Relaxed structures: Fm-3m NaCl(100) on Fm-3m BaS(100)

5 cells of NaCl(100) on 4 of BaS(100), with [031] along [011]; the film is strained by +2.9% and +2.9% in the plane and −1.0% along its normal. The learned potential PET-MAD placed the film on the substrate, for up to three pairs of terminations. DFT then relaxed up to 6 Å on each side of the interface, with the rest of the substrate held and the rest of the film rigid, and the same atoms of each slab alone.

The strained slab of Fm-3m NaCl(100) alone (35 Cl and 35 Na atoms), relaxed in r2SCAN+rVV10:
70
Lattice="9.034 0 0 0 9.034 0 0 0 30.24" pbc="T T F"
Cl 8.114 1.774 6.828
Cl 2.69 3.584 6.823
Cl 6.306 5.389 6.821
Cl 0.888 7.2 6.82
Cl 4.5 9.007 6.824
Na 1.792 0.876 6.925
Na 5.406 2.682 6.925
Na 9.019 4.487 6.929
Na 3.596 6.292 6.923
Na 7.209 8.102 6.921
Cl 1.787 0.875 9.632
Na 8.116 1.775 9.598
Cl 5.404 2.684 9.631
Na 2.695 3.584 9.595
Cl 9.02 4.49 9.632
Na 6.309 5.4 9.595
Cl 3.596 6.298 9.63
Na 0.897 7.197 9.597
Cl 7.207 8.093 9.632
Na 4.505 9.007 9.601
Na 1.788 0.88 12.371
Cl 8.112 1.783 12.371
Na 5.402 2.686 12.371
Cl 2.692 3.59 12.371
Na 9.015 4.493 12.371
Cl 6.305 5.397 12.371
Na 3.595 6.3 12.371
Cl 0.885 7.203 12.371
Na 7.209 8.107 12.371
Cl 4.498 9.01 12.371
Cl 1.788 0.88 15.12
Na 8.112 1.783 15.12
Cl 5.402 2.686 15.12
Na 2.692 3.59 15.12
Cl 9.015 4.493 15.12
Na 6.305 5.397 15.12
Cl 3.595 6.3 15.12
Na 0.885 7.203 15.12
Cl 7.209 8.107 15.12
Na 4.498 9.01 15.12
Na 1.788 0.88 17.869
Cl 8.112 1.783 17.869
Na 5.402 2.686 17.869
Cl 2.692 3.59 17.869
Na 9.015 4.493 17.869
Cl 6.305 5.397 17.869
Na 3.595 6.3 17.869
Cl 0.885 7.203 17.869
Na 7.209 8.107 17.869
Cl 4.498 9.01 17.869
Cl 1.788 0.877 20.609
Na 8.126 1.789 20.639
Cl 5.402 2.684 20.609
Na 2.705 3.595 20.639
Cl 9.015 4.491 20.609
Na 6.319 5.402 20.639
Cl 3.595 6.298 20.609
Na 0.899 7.209 20.639
Cl 7.209 8.105 20.609
Na 4.512 9.016 20.639
Na 1.794 0.879 23.319
Na 5.408 2.686 23.319
Na 9.021 4.492 23.319
Na 3.601 6.299 23.319
Na 7.214 8.106 23.319
Cl 8.116 1.78 23.42
Cl 2.695 3.587 23.42
Cl 6.309 5.394 23.42
Cl 0.888 7.2 23.42
Cl 4.502 9.007 23.42
